Relaxed crystal structures

TiNb3N6 (P21/m), relaxed in r2SCAN:
{"group": "P2_1/m", "cell": {"a": 8.199, "b": 2.977, "c": 7.988, "beta": 90.52}, "sites": [["Ti", "2e", 0.9847, 0.25, 0.3163], ["Nb", "2e", 0.4806, 0.25, 0.1867], ["Nb", "2e", 0.3014, 0.25, 0.4992], ["Nb", "2e", 0.81, 0.25, 0.9997], ["N", "2e", 0.0433, 0.25, 0.8691], ["N", "2e", 0.5449, 0.25, 0.6262], ["N", "2e", 0.8833, 0.25, 0.5514], ["N", "2e", 0.3778, 0.25, 0.9494], ["N", "2e", 0.2265, 0.25, 0.2021], ["N", "2e", 0.7298, 0.25, 0.3029]]}

HfNb3N6 (P21/m), relaxed in r2SCAN:
{"group": "P2_1/m", "cell": {"a": 8.268, "b": 3.041, "c": 8.132, "beta": 90.34}, "sites": [["Nb", "2e", 0.9859, 0.25, 0.3142], ["Nb", "2e", 0.4777, 0.25, 0.1837], ["Hf", "2e", 0.3096, 0.25, 0.5059], ["Nb", "2e", 0.8054, 0.25, 1.005], ["N", "2e", 0.0383, 0.25, 0.8731], ["N", "2e", 0.5468, 0.25, 0.6343], ["N", "2e", 0.8828, 0.25, 0.555], ["N", "2e", 0.3817, 0.25, 0.9468], ["N", "2e", 0.2252, 0.25, 0.1892], ["N", "2e", 0.7388, 0.25, 0.2895]]}

Nb7VN12 (Pm), relaxed in r2SCAN:
{"group": "Pm", "cell": {"a": 8.175, "b": 2.976, "c": 8.068, "beta": 89.15}, "sites": [["V", "1a", 0.9827, 0, 0.316], ["Nb", "1a", 0.4753, 0, 0.1852], ["Nb", "1a", 0.3018, 0, 0.5012], ["Nb", "1a", 0.8091, 0, 1.0129], ["N", "1a", 0.0458, 0, 0.8772], ["N", "1a", 0.552, 0, 0.6241], ["N", "1a", 0.8781, 0, 0.5469], ["N", "1a", 0.3785, 0, 0.949], ["N", "1a", 0.2227, 0, 0.2046], ["N", "1a", 0.7288, 0, 0.2896], ["Nb", "1b", 0.0158, 0.5, 0.6879], ["Nb", "1b", 0.5252, 0.5, 0.809], ["Nb", "1b", 0.7028, 0.5, 0.4781], ["Nb", "1b", 0.1913, 0.5, 0.0045], ["N", "1b", 0.9603, 0.5, 0.1367], ["N", "1b", 0.4538, 0.5, 0.3722], ["N", "1b", 0.116, 0.5, 0.4519], ["N", "1b", 0.6165, 0.5, 0.0501], ["N", "1b", 0.7823, 0.5, 0.8151], ["N", "1b", 0.276, 0.5, 0.6982]]}

Nb7MoN12 (Pm), relaxed in r2SCAN:
{"group": "Pm", "cell": {"a": 8.17, "b": 2.969, "c": 8.204, "beta": 87.79}, "sites": [["Mo", "1a", 0.985, 0, 0.316], ["Nb", "1a", 0.4673, 0, 0.189], ["Nb", "1a", 0.302, 0, 0.5246], ["Nb", "1a", 0.8063, 0, 0.0129], ["N", "1a", 0.0431, 0, 0.8773], ["N", "1a", 0.5559, 0, 0.6241], ["N", "1a", 0.8759, 0, 0.546], ["N", "1a", 0.3854, 0, 0.9472], ["N", "1a", 0.2162, 0, 0.1842], ["N", "1a", 0.7309, 0, 0.2874], ["Nb", "1b", 0.0162, 0.5, 0.6872], ["Nb", "1b", 0.5324, 0.5, 0.8107], ["Nb", "1b", 0.7028, 0.5, 0.4739], ["Nb", "1b", 0.1948, 0.5, -0.0103], ["N", "1b", 0.9622, 0.5, 0.1318], ["N", "1b", 0.4488, 0.5, 0.3732], ["N", "1b", 0.1226, 0.5, 0.4493], ["N", "1b", 0.6144, 0.5, 0.0542], ["N", "1b", 0.7837, 0.5, 0.8203], ["N", "1b", 0.277, 0.5, 0.7092]]}

Nb3MoN6 (Pmc21), relaxed in r2SCAN:
{"group": "Pmc2_1", "cell": {"a": 2.953, "b": 8.136, "c": 8.185}, "sites": [["Nb", "2a", 0, 0.0542, 0], ["Nb", "2a", 0, 0.2726, 0.32], ["Nb", "2b", 0.5, 0.2561, 0.7165], ["Mo", "2b", 0.5, 0.4286, 0.0476], ["N", "2a", 0, 0.067, 0.7357], ["N", "2a", 0, 0.2963, 0.9095], ["N", "2a", 0, 0.3865, 0.5633], ["N", "2b", 0.5, 0.1327, 0.4684], ["N", "2b", 0.5, 0.198, 0.1461], ["N", "2b", 0.5, 0.4629, 0.299]]}

Nb3MoN6 (P21/m), relaxed in r2SCAN:
{"group": "P2_1/m", "cell": {"a": 8.168, "b": 2.95, "c": 8.172, "beta": 92.08}, "sites": [["Nb", "2e", 0.034, 0.25, 0.1891], ["Nb", "2e", 0.2009, 0.25, 0.5237], ["Nb", "2e", 0.6951, 0.25, 0.0094], ["Mo", "2e", 0.5187, 0.25, 0.3157], ["N", "2e", 0.1164, 0.25, 0.9496], ["N", "2e", 0.2893, 0.25, 0.1838], ["N", "2e", 0.4597, 0.25, 0.8702], ["N", "2e", 0.6198, 0.25, 0.5497], ["N", "2e", 0.7735, 0.25, 0.2906], ["N", "2e", 0.9459, 0.25, 0.6234]]}

TiNb7N12 (Pm), relaxed in r2SCAN:
{"group": "Pm", "cell": {"a": 8.22, "b": 2.985, "c": 8.045, "beta": 90.45}, "sites": [["Ti", "1a", 0.9825, 0, 0.314], ["Nb", "1a", 0.48, 0, 0.1853], ["Nb", "1a", 0.3031, 0, 0.4967], ["Nb", "1a", 0.808, 0, 0.0018], ["N", "1a", 0.0462, 0, 0.8742], ["N", "1a", 0.546, 0, 0.6254], ["N", "1a", 0.8796, 0, 0.5479], ["N", "1a", 0.3776, 0, 0.9505], ["N", "1a", 0.2257, 0, 0.2062], ["N", "1a", 0.7284, 0, 0.2992], ["Nb", "1b", 0.0203, 0.5, 0.6853], ["Nb", "1b", 0.5206, 0.5, 0.813], ["Nb", "1b", 0.6952, 0.5, 0.4965], ["Nb", "1b", 0.1927, 0.5, 0.0087], ["N", "1b", 0.9562, 0.5, 0.1325], ["N", "1b", 0.4562, 0.5, 0.3725], ["N", "1b", 0.1169, 0.5, 0.4482], ["N", "1b", 0.6218, 0.5, 0.049], ["N", "1b", 0.7771, 0.5, 0.8006], ["N", "1b", 0.276, 0.5, 0.6954]]}

TiNb7N12 (Pmm2), relaxed in r2SCAN:
{"group": "Pmm2", "cell": {"a": 5.92, "b": 5.92, "c": 5.814}, "sites": [["Ti", "1a", 0, 0, 0.2403], ["Nb", "1b", 0, 0.5, 0.2412], ["Nb", "1c", 0.5, 0, 0.2477], ["Nb", "1d", 0.5, 0.5, 0.245], ["Nb", "4i", 0.2515, 0.2488, 0.7608], ["N", "4i", 0.2486, 0.2496, 0.144], ["N", "1a", 0, 0, 0.86], ["N", "1b", 0, 0.5, 0.8587], ["N", "1c", 0.5, 0, 0.8631], ["N", "1d", 0.5, 0.5, 0.8615], ["N", "2e", 0.2452, 0, 0.5019], ["N", "2f", 0.2459, 0.5, 0.5023]]}
